Relaxed point defects in Sn13O10F6 (C2/c)

Each is one defect in a periodic cell, named by the atoms that it adds and removes. Nearby atoms may have rearranged, and its site needn't be the most stable one. Unless it was free, the lattice is the bulk crystal's, which may come from another functional.

One F vacancy (F35O60Sn78, charge +1), loosely relaxed in r2SCAN:
173
Lattice="7.4337 -11.1562 -0.0664 7.4337 11.1562 -0.0664 -1.5916 0 22.1644" pbc="T T T"
O 12.347 -1.236 0.31
Sn 7.987 -9.475 0.356
O 4.925 -4.973 0.361
Sn 8 -2.05 0.391
O 4.893 2.493 0.359
Sn 7.989 5.404 0.389
O 7.286 -4.026 1.232
Sn 11.415 -3.04 1.189
Sn 3.962 0.677 1.208
Sn 11.401 4.381 1.154
O 7.27 10.873 1.228
O 7.253 3.433 1.251
F 9.95 -0.069 1.425
F 2.538 -3.793 1.491
F 2.52 3.656 1.492
Sn 12.708 0.248 1.934
Sn 5.286 -3.493 1.993
Sn 5.253 3.964 1.992
O 9.327 -2.61 2.188
O 1.897 1.109 2.223
O 9.326 4.824 2.182
F 6.713 -6.703 2.852
Sn 8.641 -4.571 2.883
Sn 1.188 -0.84 2.941
F 6.696 0.748 2.897
Sn 8.61 2.879 2.896
F 6.69 8.204 2.87
O 4.329 -5.212 3.009
O 11.743 -1.469 2.956
O 4.313 2.244 3.013
Sn 9.681 -0.88 3.327
Sn 9.706 6.542 3.323
Sn 2.247 2.822 3.383
O 14.159 -0.368 3.848
O 6.749 -4.115 3.916
O 6.724 3.355 3.959
Sn 5.699 -5.914 4.446
Sn 5.674 1.557 4.467
Sn 5.677 8.993 4.465
F 9.106 -3.423 4.933
F 9.103 4.024 4.944
F 1.649 0.33 4.985
Sn 7.038 -10.079 5.46
Sn 7.066 -2.679 5.466
Sn 7.077 4.798 5.497
F 5.007 -3.4 6.018
F 12.424 0.353 5.968
F 5.003 4.163 6.155
Sn 8.398 -5.936 6.492
Sn 8.389 1.547 6.515
Sn 8.391 8.995 6.454
O 7.354 -4.132 7.019
O -0.089 -0.369 7.084
O 7.357 3.351 7.062
Sn 4.399 -0.858 7.599
Sn 11.828 2.827 7.577
Sn 4.403 6.528 7.657
O 9.772 -5.235 7.941
Sn 5.436 -4.563 8.022
O 2.338 -1.459 7.956
Sn 12.874 -0.842 7.974
O 9.771 2.23 7.951
F 7.396 -6.718 8.097
F 7.373 0.771 8.122
Sn 5.455 2.889 8.09
F 7.419 8.2 8.074
O 4.738 -2.6 8.73
O 12.183 1.097 8.723
Sn 8.783 -3.484 8.91
O 4.708 4.825 8.881
Sn 1.337 0.249 8.967
Sn 8.796 3.946 8.979
F 11.523 -3.776 9.477
F 4.126 -0.067 9.512
F 11.568 3.63 9.486
O 6.773 -4.011 9.688
Sn 2.654 -3.034 9.684
Sn 10.102 0.654 9.722
O 6.798 3.44 9.75
O 6.8 10.838 9.693
Sn 2.67 4.431 9.801
Sn 6.069 -2.045 10.521
Sn 6.071 -9.522 10.59
O 9.135 -4.923 10.562
O 1.737 -1.233 10.595
O 9.145 2.438 10.586
Sn 6.036 5.39 10.657
Sn 7.143 -5.382 11.407
O 4.058 -2.498 11.36
O 11.506 1.216 11.369
Sn 7.134 2.027 11.443
Sn 7.17 9.45 11.39
O 3.994 5.016 11.536
Sn 10.516 -4.303 12.215
Sn 3.136 -0.67 12.195
Sn 10.563 3.033 12.193
O 6.423 -10.944 12.297
O 6.424 -3.428 12.266
O 6.35 3.974 12.36
F 1.813 -3.725 12.598
F 9.086 0.035 12.553
Sn 4.317 -4.003 12.91
Sn 11.848 -0.257 13.009
O 8.503 -4.903 13.177
O 1.136 -1.13 13.24
O 8.479 2.617 13.216
Sn 4.415 3.592 13.228
Sn 7.722 -2.816 13.834
F 5.848 -8.207 13.853
F 6.039 -0.966 13.924
F 5.895 6.796 13.882
Sn 0.367 0.818 13.975
O 10.904 1.488 14.014
Sn 7.803 4.56 13.951
O 3.559 -2.333 14.077
O 3.471 5.388 14.205
Sn 8.85 0.933 14.42
Sn 1.458 -2.805 14.461
Sn 8.891 -6.251 14.715
O 13.343 0.391 14.909
O 5.859 4.192 14.993
O 6.076 -3.402 15.079
Sn 4.874 -8.96 15.483
Sn 4.908 -1.664 15.537
Sn 4.945 6.083 15.538
F 0.849 -0.349 15.944
F 8.228 3.412 15.911
F 8.62 -4.577 15.984
Sn 6.15 2.719 16.55
Sn 6.22 10.116 16.537
Sn 6.152 -4.85 16.593
F 4.187 -4.046 16.991
F 11.62 -0.348 17.074
F 4.138 3.461 17.128
Sn 7.605 -8.974 17.563
Sn 7.647 -1.626 17.568
Sn 7.62 5.907 17.605
O 6.573 -3.412 18.088
O -0.875 0.39 18.147
O 6.53 4.128 18.095
Sn 3.605 -6.549 18.734
Sn 11.058 -2.816 18.67
Sn 3.597 0.941 18.7
O 8.977 5.193 19.048
F 6.565 -8.171 19.129
O 8.982 -2.281 19.051
F 6.582 -0.81 19.108
Sn 12.107 0.847 19.086
O 1.532 1.5 19.085
Sn 4.733 -2.862 19.204
Sn 4.67 4.602 19.182
F 6.599 6.703 19.189
O 11.392 -1.1 19.831
O 3.989 -4.827 19.87
O 3.957 2.642 19.877
Sn 8.098 -3.979 20.128
Sn 0.611 -0.232 20.111
Sn 8.032 3.493 20.085
F 10.766 -3.662 20.558
F 3.341 0.074 20.576
F 10.766 3.778 20.555
O 6.042 -10.854 20.785
O 6.064 -3.42 20.811
O 6.032 4.041 20.812
Sn 1.92 -4.384 20.919
Sn 9.346 -0.668 20.865
Sn 1.894 3.066 20.906
Sn 5.334 -5.403 21.679
O 8.415 -2.481 21.721
O 0.962 1.243 21.743
Sn 5.299 2.074 21.676
O 8.398 4.966 21.702
Sn 5.322 9.494 21.679

One F vacancy (F35O60Sn78, charge -1), loosely relaxed in r2SCAN:
173
Lattice="7.4337 -11.1562 -0.0664 7.4337 11.1562 -0.0664 -1.5916 0 22.1644" pbc="T T T"
Sn 7.972 -2.072 0.35
O 12.313 -1.246 0.286
O 4.839 2.495 0.281
Sn 7.937 -9.479 0.36
O 4.875 -4.99 0.353
Sn 7.942 5.379 0.372
Sn 11.376 -3.06 1.133
Sn 3.905 0.678 1.105
Sn 11.355 4.362 1.12
O 7.242 -4.037 1.225
O 7.223 3.392 1.201
O 7.229 10.854 1.249
F 9.937 -0.078 1.436
F 2.512 -3.799 1.521
F 2.489 3.669 1.508
Sn 12.663 0.23 1.912
Sn 5.214 3.938 1.916
Sn 5.236 -3.516 1.975
O 9.312 -2.629 2.154
O 1.875 1.099 2.206
O 9.29 4.805 2.158
Sn 8.573 2.845 2.847
F 6.702 -6.717 2.874
Sn 8.601 -4.582 2.864
O 11.734 -1.488 2.949
Sn 1.162 -0.847 2.94
F 6.713 0.724 2.875
F 6.697 8.19 2.902
O 4.301 -5.235 3.009
O 4.311 2.222 2.959
Sn 9.664 -0.921 3.32
Sn 9.672 6.498 3.334
Sn 2.253 2.792 3.381
O 6.722 -4.124 3.923
O 14.151 -0.376 3.877
O 6.722 3.326 3.922
Sn 13.097 -2.163 4.408
Sn 5.66 1.542 4.428
Sn 5.674 -5.917 4.453
F 9.089 -3.407 4.9
F 9.096 4.031 4.909
F 1.654 0.342 4.971
Sn 7.042 -10.094 5.487
Sn 7.043 -2.684 5.47
Sn 7.052 4.754 5.474
F 4.995 -3.407 6.043
F 12.428 0.353 6.019
F 4.998 4.056 6.067
Sn 8.41 -5.914 6.499
Sn 8.43 1.539 6.514
Sn 0.972 -2.167 6.565
O 7.362 -4.119 7.023
O 7.365 3.321 7.028
O -0.069 -0.372 7.109
Sn 4.428 -0.911 7.623
Sn 11.847 2.807 7.582
Sn 4.416 6.499 7.636
O 9.783 -5.229 7.941
O 2.361 -1.483 7.991
Sn 12.917 -0.827 8.043
O 9.785 2.225 7.974
F 7.388 -6.71 8.085
Sn 5.481 -4.573 8.08
F 7.383 0.728 8.077
Sn 5.501 2.85 8.09
F 7.409 8.193 8.099
O 4.783 -2.618 8.791
O 12.218 1.119 8.763
O 4.776 4.801 8.812
Sn 8.856 -3.507 8.974
Sn 1.421 0.236 9.027
Sn 8.864 3.935 9.011
F 11.561 -3.801 9.451
F 4.153 -0.064 9.506
F 11.572 3.682 9.453
O 6.845 -4.024 9.718
O 6.853 3.394 9.734
O 6.856 10.88 9.738
Sn 2.712 -3.055 9.808
Sn 10.187 0.678 9.825
Sn 2.715 4.36 9.837
Sn 6.159 -9.465 10.645
O 9.2 -4.984 10.598
Sn 6.129 -2.059 10.594
O 1.783 -1.243 10.643
O 9.225 2.478 10.645
Sn 6.126 5.369 10.596
O 4.125 -2.491 11.432
O 11.6 1.277 11.413
Sn 7.193 -5.405 11.45
Sn 7.236 2.031 11.493
O 4.125 4.948 11.452
Sn 7.214 9.507 11.461
Sn 10.6 -4.406 12.242
O 6.479 -3.431 12.315
Sn 3.18 -0.681 12.288
Sn 10.658 3.07 12.29
O 6.494 4.01 12.322
O 6.532 -10.848 12.351
F 1.801 -3.679 12.549
F 1.747 3.76 12.548
F 9.177 0.103 12.575
Sn 4.458 -3.969 13.059
Sn 11.985 -0.188 13.098
Sn 4.493 3.48 13.087
O 8.528 -4.855 13.238
O 1.156 -1.133 13.275
O 8.554 2.631 13.292
F 5.934 -8.154 13.792
F 5.882 6.683 13.91
Sn 7.827 -2.904 13.971
F 5.923 -0.778 13.97
O 11.019 1.563 14.046
Sn 7.839 4.574 13.971
O 3.537 -2.258 14.1
Sn 0.47 0.805 14.139
O 3.514 5.19 14.093
Sn 8.881 -6.589 14.395
Sn 1.463 -2.838 14.46
Sn 8.989 0.948 14.474
O 13.371 0.413 14.93
O 5.951 -3.366 15.015
O 5.942 4.115 14.993
Sn 5.07 -8.841 15.525
Sn 4.882 5.906 15.525
Sn 4.898 -1.578 15.552
F 0.802 -0.579 15.942
F 8.297 -4.124 16.005
F 8.28 3.417 16.028
Sn 6.238 -4.821 16.553
Sn 6.232 2.69 16.562
Sn 6.109 10.145 16.586
F 11.551 -0.107 17.009
F 4.193 -4.084 17.11
F 4.188 3.492 17.05
Sn 7.621 -1.604 17.558
Sn 7.603 5.921 17.581
Sn 7.138 -8.633 17.832
O 6.553 -3.385 18.105
O 6.534 4.134 18.11
O -0.958 0.381 18.213
Sn 3.407 1.044 18.568
Sn 3.577 -6.567 18.713
Sn 11.037 -2.866 18.663
O 8.967 -2.287 19.025
Sn 4.665 -2.889 19.139
F 6.594 -0.795 19.129
Sn 12.054 0.933 19.113
O 1.407 1.623 19.08
Sn 4.628 4.619 19.124
O 8.924 5.233 19.068
F 6.559 6.754 19.135
O 11.371 -1.149 19.808
O 3.895 2.69 19.783
O 3.951 -4.842 19.87
Sn 8.013 -3.99 20.049
Sn 0.492 -0.159 19.98
Sn 7.968 3.502 20.038
F 10.748 -3.726 20.541
F 3.288 0.149 20.453
F 10.74 3.796 20.568
O 5.963 -10.848 20.821
O 6.015 -3.438 20.792
Sn 9.331 -0.689 20.789
Sn 1.767 3.084 20.814
O 5.969 4.053 20.777
Sn 1.874 -4.395 20.885
Sn 5.282 -5.414 21.649
Sn 5.218 2.06 21.568
O 8.382 -2.503 21.676
O 0.882 1.276 21.715
O 8.345 4.959 21.688
Sn 5.291 9.494 21.653

One F vacancy (F35O60Sn78, charge -2, atomic moments summing to 0.5 μB), relaxed in r2SCAN:
173
Lattice="7.4337 -11.1562 -0.0664 7.4337 11.1562 -0.0664 -1.5916 0 22.1644" pbc="T T T"
O 4.875 -5.017 0.347
Sn 7.978 -2.098 0.319
O 12.297 -1.221 0.258
O 4.847 2.483 0.259
Sn 7.928 -9.453 0.37
Sn 7.924 5.394 0.387
Sn 3.891 0.679 1.011
Sn 11.387 -3.046 1.095
Sn 11.333 4.347 1.116
O 7.247 -4.057 1.221
O 7.214 3.418 1.206
O 7.21 10.868 1.251
F 9.929 -0.075 1.429
F 2.487 3.703 1.541
F 2.531 -3.787 1.563
Sn 5.15 3.951 1.825
Sn 5.224 -3.531 1.944
Sn 12.634 0.24 1.874
O 9.319 -2.634 2.133
O 1.856 1.118 2.212
O 9.281 4.817 2.183
Sn 8.553 2.844 2.832
F 6.718 -6.727 2.879
Sn 8.608 -4.588 2.853
O 11.737 -1.464 2.942
Sn 1.15 -0.833 2.919
F 6.714 0.743 2.865
F 6.706 8.2 2.923
O 4.313 -5.234 3.017
O 4.311 2.269 2.95
Sn 9.659 -0.925 3.306
Sn 2.255 2.791 3.397
Sn 9.683 6.493 3.363
O 6.742 -4.13 3.932
O 14.168 -0.357 3.895
O 6.754 3.324 3.958
Sn 13.096 -2.129 4.407
Sn 5.647 1.566 4.407
Sn 5.688 -5.918 4.451
F 9.111 -3.404 4.903
F 1.669 0.354 5.008
F 9.133 4.024 4.954
Sn 7.067 -10.073 5.487
Sn 7.067 -2.688 5.472
Sn 7.095 4.756 5.483
F 12.44 0.36 6.026
F 5.006 -3.389 6.069
F 5.013 4.094 6.103
Sn 8.42 -5.926 6.497
Sn 8.45 1.541 6.524
Sn 0.989 -2.146 6.566
O 7.371 -4.132 7.02
O 7.382 3.319 7.038
O -0.052 -0.354 7.12
Sn 4.449 -0.907 7.637
Sn 11.86 2.813 7.556
Sn 4.427 6.49 7.628
O 9.794 -5.238 7.932
O 2.378 -1.466 8
Sn 12.938 -0.808 8.049
O 9.804 2.237 7.981
F 7.394 -6.725 8.081
Sn 5.488 -4.572 8.078
F 7.405 0.73 8.094
Sn 5.521 2.858 8.093
F 7.434 8.207 8.103
O 4.788 -2.62 8.808
O 12.245 1.14 8.751
O 4.79 4.806 8.827
Sn 8.873 -3.525 8.98
Sn 1.442 0.253 9.037
Sn 8.891 3.939 9.033
F 11.551 -3.796 9.438
F 11.597 3.703 9.419
F 4.182 -0.064 9.522
O 6.851 -4.033 9.718
O 6.871 3.407 9.736
O 6.878 10.91 9.75
Sn 2.71 -3.036 9.821
Sn 10.212 0.673 9.838
Sn 2.732 4.35 9.85
Sn 6.169 -9.437 10.634
O 9.201 -5.004 10.593
Sn 6.128 -2.079 10.61
O 9.236 2.463 10.649
Sn 6.133 5.376 10.607
O 1.796 -1.217 10.661
Sn 7.192 -5.433 11.436
O 11.631 1.283 11.394
O 4.118 -2.493 11.451
Sn 7.241 2.029 11.488
O 4.129 4.952 11.461
Sn 7.224 9.553 11.482
Sn 10.585 -4.425 12.264
O 6.459 -3.465 12.321
Sn 3.191 -0.68 12.319
Sn 10.664 3.055 12.32
O 6.493 4.014 12.319
O 6.567 -10.791 12.373
F 1.746 -3.639 12.539
F 9.132 0.092 12.512
F 1.737 3.747 12.502
Sn 4.443 -3.994 13.058
Sn 12.029 -0.157 13.139
Sn 4.509 3.477 13.096
O 8.503 -4.897 13.232
O 1.175 -1.081 13.298
O 8.529 2.622 13.291
F 5.985 -8.088 13.866
F 5.84 6.674 13.895
Sn 7.811 -2.95 13.972
F 5.933 -0.856 14.004
O 10.985 1.538 13.97
Sn 7.838 4.561 13.982
O 3.523 -2.296 14.126
O 3.496 5.181 14.092
Sn 0.459 0.873 14.174
Sn 8.872 -6.641 14.381
Sn 8.988 0.912 14.436
Sn 1.434 -2.815 14.458
O 13.361 0.521 14.946
O 5.94 -3.444 15.015
O 5.923 4.109 14.973
Sn 4.864 5.897 15.528
Sn 5.004 -8.7 15.588
Sn 4.898 -1.653 15.58
F 8.285 -4.206 15.992
F 0.776 -0.516 15.967
F 8.233 3.408 16.02
Sn 6.237 -4.903 16.555
Sn 6.191 2.681 16.559
Sn 6.07 10.222 16.585
F 11.55 0.041 16.966
F 4.178 3.523 16.986
F 4.196 -4.138 17.093
Sn 7.621 -1.675 17.535
Sn 7.588 5.906 17.583
Sn 7.076 -8.365 17.884
O 6.561 -3.461 18.093
O 6.504 4.128 18.106
O -0.957 0.356 18.267
Sn 3.429 0.916 18.638
Sn 3.576 -6.677 18.732
Sn 11.07 -2.864 18.668
O 8.978 -2.335 18.993
Sn 4.667 -2.967 19.13
F 6.599 -0.865 19.104
Sn 12.069 1.041 19.088
O 1.459 1.511 19.106
Sn 4.588 4.595 19.12
O 8.883 5.229 19.098
F 6.516 6.779 19.095
O 3.949 2.637 19.732
O 11.348 -1.126 19.785
O 3.961 -4.912 19.853
Sn 0.432 -0.192 19.925
Sn 8.032 -4.03 20.042
Sn 7.923 3.498 20.046
F 10.791 -3.701 20.562
F 3.373 0.133 20.592
F 10.716 3.772 20.624
Sn 9.336 -0.691 20.732
Sn 1.688 3.071 20.664
O 5.927 -10.795 20.828
O 6.025 -3.493 20.779
O 5.94 4.091 20.779
Sn 1.88 -4.434 20.854
Sn 5.281 -5.457 21.649
O 8.386 -2.521 21.648
Sn 5.209 2.054 21.558
Sn 5.285 9.544 21.618
O 0.844 1.309 21.71
O 8.326 4.948 21.71

One O vacancy (F36O59Sn78, charge +2), loosely relaxed in r2SCAN:
173
Lattice="7.4337 -11.1562 -0.0664 7.4337 11.1562 -0.0664 -1.5916 0 22.1644" pbc="T T T"
Sn 7.925 -9.554 0.237
Sn 8.004 -2.167 0.322
O 12.351 -1.379 0.301
O 4.882 -5.002 0.44
Sn 7.997 5.415 0.428
O 4.93 2.462 0.509
Sn 11.386 -3.146 1.134
O 14.587 -0.187 1.065
O 7.26 -4.105 1.248
O 7.263 3.478 1.265
Sn 11.374 4.389 1.296
F 9.936 -0.164 1.373
F 2.57 3.824 1.404
F 2.507 -3.785 1.517
Sn 4.265 0.687 1.587
Sn 12.569 0.178 1.883
O 1.937 1.163 1.875
Sn 5.292 -3.51 2.044
O 9.307 -2.69 2.109
Sn 5.235 4.022 2.064
O 9.293 4.856 2.242
F 6.704 8.222 2.732
F 6.571 -6.695 2.826
Sn 1.149 -0.765 2.829
Sn 8.614 -4.603 2.909
O 11.692 -1.566 2.938
F 6.307 0.883 2.871
Sn 8.566 2.928 2.962
O 4.264 -5.19 3.084
O 4.147 2.342 3.14
Sn 2.049 2.879 3.191
Sn 9.639 -0.988 3.298
Sn 9.652 6.594 3.369
O 14.103 -0.381 3.76
O 6.715 -4.12 3.924
O 6.665 3.428 3.922
Sn 5.711 8.937 4.383
Sn 5.659 -5.904 4.496
F 1.614 0.542 4.63
Sn 5.503 1.794 4.665
F 9.074 -3.306 4.838
F 9.002 4.112 4.951
Sn 6.915 -10.063 5.373
Sn 7 -2.662 5.477
Sn 6.964 4.832 5.535
F 4.909 3.921 5.828
F 12.368 0.321 5.911
F 4.971 -3.46 5.995
Sn 8.386 -5.914 6.497
Sn 0.977 -2.116 6.492
Sn 8.351 1.57 6.531
O 7.344 -4.109 7.012
O -0.086 -0.325 6.977
O 7.264 3.354 7.03
Sn 4.42 -0.884 7.586
Sn 11.774 2.838 7.57
Sn 4.377 6.542 7.605
O 9.755 -5.204 7.932
O 2.341 -1.432 7.945
Sn 12.908 -0.82 7.954
O 9.71 2.263 7.986
F 7.391 8.227 7.993
F 7.366 -6.691 8.087
Sn 5.455 -4.567 8.074
F 7.284 0.803 8.108
Sn 5.465 2.828 8.163
O 4.752 -2.597 8.747
O 12.163 1.116 8.703
O 4.763 4.827 8.751
Sn 8.809 -3.475 8.945
Sn 1.413 0.287 8.972
Sn 8.825 3.969 9.05
F 11.554 -3.777 9.423
F 4.143 -0.035 9.466
F 11.509 3.665 9.471
O 6.849 10.893 9.641
O 6.808 -3.993 9.712
Sn 2.692 -3.012 9.739
Sn 10.115 0.683 9.778
O 6.801 3.407 9.755
Sn 2.661 4.397 9.781
Sn 6.099 -9.461 10.539
O 9.163 -4.946 10.58
Sn 6.104 -2.033 10.57
O 1.779 -1.186 10.599
Sn 6.072 5.411 10.56
O 9.165 2.491 10.658
Sn 7.165 -5.362 11.445
O 4.093 -2.474 11.389
O 11.544 1.275 11.362
O 4.077 4.968 11.398
Sn 7.217 9.516 11.366
Sn 7.17 2.057 11.508
Sn 10.569 -4.377 12.195
Sn 3.18 -0.646 12.228
O 6.486 -10.855 12.256
O 6.453 -3.382 12.326
Sn 10.595 3.073 12.252
O 6.435 4.061 12.324
F 9.131 0.114 12.523
F 1.797 -3.664 12.583
F 1.72 3.777 12.574
Sn 4.42 -3.941 13.003
Sn 11.915 -0.215 12.96
Sn 4.406 3.483 13.006
O 8.519 -4.813 13.233
O 1.145 -1.092 13.238
O 8.495 2.655 13.321
F 5.916 -8.192 13.873
Sn 7.826 -2.842 13.949
Sn 7.75 4.634 13.925
F 5.996 -0.735 14.031
Sn 0.407 0.854 13.95
O 10.955 1.502 14.007
F 5.899 6.657 14.001
O 3.573 -2.23 14.085
O 3.502 5.176 14.069
Sn 8.864 -6.529 14.384
Sn 8.902 0.913 14.421
Sn 1.492 -2.771 14.454
O 13.372 0.393 14.873
O 6.015 -3.329 15.094
O 5.917 4.063 15.05
Sn 4.915 -8.952 15.486
Sn 4.832 5.855 15.545
Sn 4.922 -1.563 15.558
F 8.413 -4.026 16.036
F 0.864 -0.404 15.964
F 8.294 3.598 16.296
Sn 6.228 10.073 16.43
Sn 6.366 2.629 16.544
Sn 6.418 -4.786 16.586
F 11.686 -0.259 17.108
F 3.912 2.763 17.208
F 4.33 -4.138 17.322
Sn 0.252 2.197 17.493
Sn 7.565 5.775 17.598
Sn 7.727 -1.556 17.659
O -0.768 0.33 18.08
O 6.342 4.076 18.059
O 6.711 -3.369 18.194
Sn 3.741 1.102 18.489
Sn 3.569 -6.548 18.717
Sn 11.204 -2.812 18.666
O 1.649 1.421 18.864
F 6.693 -8.189 19.028
O 9.164 -2.261 19.057
Sn 12.271 0.822 19.1
O 8.908 5.1 19.053
Sn 4.748 -2.977 19.219
F 6.392 6.443 19.248
Sn 4.75 4.696 19.324
F 6.822 -0.841 19.353
Sn 0.684 -0.405 19.648
O 11.653 -1.111 19.854
O 3.902 -4.891 19.967
Sn 8.109 -4.038 20.011
O 3.94 2.533 20.021
Sn 8.156 3.431 20.222
F 10.629 3.658 20.504
F 3.606 7.515 20.648
O 6.112 -3.641 20.814
Sn 9.36 -0.743 20.844
O -0.959 0.273 20.792
Sn 2.015 2.914 20.934
O 6.033 4.017 20.855
Sn 1.919 -4.415 20.999
F 1.704 0.783 21.409
O 8.411 -2.548 21.644
Sn 5.292 -5.508 21.747
Sn 5.355 9.374 21.712
Sn 5.357 2.082 21.773
O 8.402 4.927 21.763

One O vacancy (F36O59Sn78, charge +1, atomic moments summing to 0.5 μB), loosely relaxed in r2SCAN:
173
Lattice="7.4337 -11.1562 -0.0664 7.4337 11.1562 -0.0664 -1.5916 0 22.1644" pbc="T T T"
Sn 8.087 -9.425 0.106
O 12.42 -1.338 0.245
Sn 8.038 -2.156 0.312
O 4.889 -5.015 0.43
Sn 7.957 5.416 0.418
O 4.841 2.448 0.545
Sn 11.459 -3.099 1.123
O 7.281 10.919 1.118
O 7.273 -4.094 1.243
F 9.937 -0.134 1.312
O 7.204 3.478 1.281
Sn 11.36 4.381 1.286
F 2.505 -3.785 1.501
F 2.579 3.882 1.469
Sn 4.218 0.646 1.562
Sn 12.728 0.232 1.807
O 2.012 1.173 1.917
Sn 5.298 -3.511 2.026
O 9.335 -2.662 2.113
Sn 5.186 4.037 2.068
O 9.273 4.853 2.238
F 6.581 -6.675 2.83
Sn 1.202 -0.754 2.803
F 6.733 8.226 2.764
Sn 8.632 -4.573 2.906
O 11.749 -1.508 2.875
F 6.38 0.914 2.932
Sn 8.533 2.926 2.952
O 4.263 -5.185 3.076
Sn 9.705 -0.917 3.234
O 4.169 2.382 3.187
Sn 2.063 2.865 3.241
Sn 9.647 6.595 3.351
O 14.159 -0.336 3.75
O 6.716 -4.099 3.92
O 6.682 3.455 3.979
Sn 5.72 9.006 4.37
Sn 5.664 -5.885 4.49
F 1.655 0.565 4.687
Sn 5.532 1.789 4.665
F 9.073 -3.333 4.869
F 9.042 4.09 4.989
Sn 6.978 -10.036 5.373
Sn 7.027 -2.649 5.473
Sn 7.029 4.841 5.572
F 12.408 0.35 5.91
F 4.983 -3.428 6.013
F 4.954 3.997 5.969
Sn 8.394 -5.903 6.495
Sn 1 -2.105 6.485
Sn 8.357 1.548 6.541
O 7.351 -4.1 7.017
O -0.054 -0.31 6.983
O 7.308 3.349 7.079
Sn 4.438 -0.868 7.599
Sn 11.775 2.84 7.575
Sn 4.389 6.549 7.616
O 9.763 -5.199 7.932
O 2.361 -1.426 7.946
Sn 12.922 -0.805 7.935
O 9.724 2.237 7.997
F 7.418 8.243 7.992
F 7.374 -6.683 8.087
Sn 5.459 -4.554 8.067
F 7.306 0.766 8.12
Sn 5.448 2.86 8.146
O 12.177 1.117 8.702
O 4.764 -2.586 8.755
O 4.761 4.84 8.778
Sn 8.816 -3.471 8.945
Sn 1.414 0.291 8.963
Sn 8.798 3.954 9.034
F 11.554 -3.762 9.431
F 4.157 -0.032 9.485
F 11.525 3.654 9.482
O 6.858 10.898 9.633
O 6.813 -3.985 9.711
Sn 2.7 -3.005 9.737
Sn 10.116 0.674 9.776
O 6.787 3.413 9.773
Sn 2.664 4.4 9.791
Sn 6.098 -9.457 10.539
O 9.163 -4.947 10.576
Sn 6.109 -2.029 10.578
O 1.781 -1.185 10.592
Sn 6.07 5.403 10.595
O 9.148 2.466 10.651
Sn 7.158 -5.363 11.434
O 4.094 -2.464 11.394
O 11.543 1.279 11.361
O 4.071 4.964 11.418
Sn 7.217 9.519 11.357
Sn 7.152 2.044 11.509
O 6.483 -10.858 12.247
Sn 10.561 -4.383 12.206
Sn 3.174 -0.64 12.227
Sn 10.575 3.068 12.244
O 6.445 -3.386 12.323
O 6.418 4.042 12.347
F 9.121 0.093 12.533
F 1.7 3.778 12.548
F 1.791 -3.664 12.58
Sn 4.414 -3.937 13.013
Sn 11.915 -0.212 12.962
Sn 4.399 3.473 13.035
O 8.505 -4.82 13.216
O 1.138 -1.092 13.225
O 8.476 2.632 13.314
F 5.887 -8.176 13.853
Sn 7.815 -2.857 13.953
F 5.983 -0.734 14.027
Sn 0.404 0.85 13.951
O 10.941 1.504 13.998
Sn 7.742 4.595 13.968
F 5.871 6.65 14.01
O 3.555 -2.223 14.086
O 3.476 5.176 14.072
Sn 8.838 -6.541 14.37
Sn 8.895 0.9 14.427
Sn 1.474 -2.769 14.451
O 13.359 0.406 14.852
O 5.987 -3.332 15.073
O 5.868 4.045 15.057
Sn 4.902 -8.942 15.477
Sn 4.909 -1.559 15.559
Sn 4.806 5.849 15.556
F 0.846 -0.416 15.921
F 8.377 -4.087 15.982
F 8.256 3.507 16.206
Sn 6.195 10.096 16.434
Sn 6.352 -4.81 16.561
Sn 6.314 2.608 16.564
F 11.653 -0.221 17.043
F 3.875 2.749 17.238
F 4.292 -4.131 17.273
Sn 7.649 -8.926 17.466
Sn 7.732 -1.615 17.635
Sn 7.492 5.799 17.644
O -0.802 0.365 18.046
O 6.329 4.052 18.081
O 6.686 -3.412 18.159
Sn 3.661 1.1 18.555
Sn 3.541 -6.559 18.709
Sn 11.22 -2.887 18.673
O 1.569 1.454 18.941
F 6.601 -8.14 19.027
O 9.16 -2.324 19.027
Sn 12.249 0.797 19.086
O 8.884 5.11 19.057
Sn 4.76 -2.983 19.211
F 6.802 -0.891 19.308
Sn 4.642 4.57 19.34
F 6.409 6.498 19.277
Sn 0.716 -0.429 19.653
O 11.639 -1.15 19.803
O 3.916 -4.906 19.952
Sn 8.139 -4.059 20.034
O 3.942 2.529 20.034
Sn 8.106 3.436 20.218
F 10.611 3.663 20.497
F 3.544 7.464 20.644
O 6.128 -3.633 20.808
Sn 9.418 -0.753 20.802
O -0.982 0.208 20.75
O 6.002 4.008 20.875
Sn 1.916 -4.422 20.989
Sn 1.774 2.935 21.097
F 1.934 0.495 21.372
O 8.453 -2.548 21.64
Sn 5.299 -5.5 21.739
Sn 5.458 9.426 21.677
Sn 5.275 2.068 21.781
O 8.382 4.932 21.763
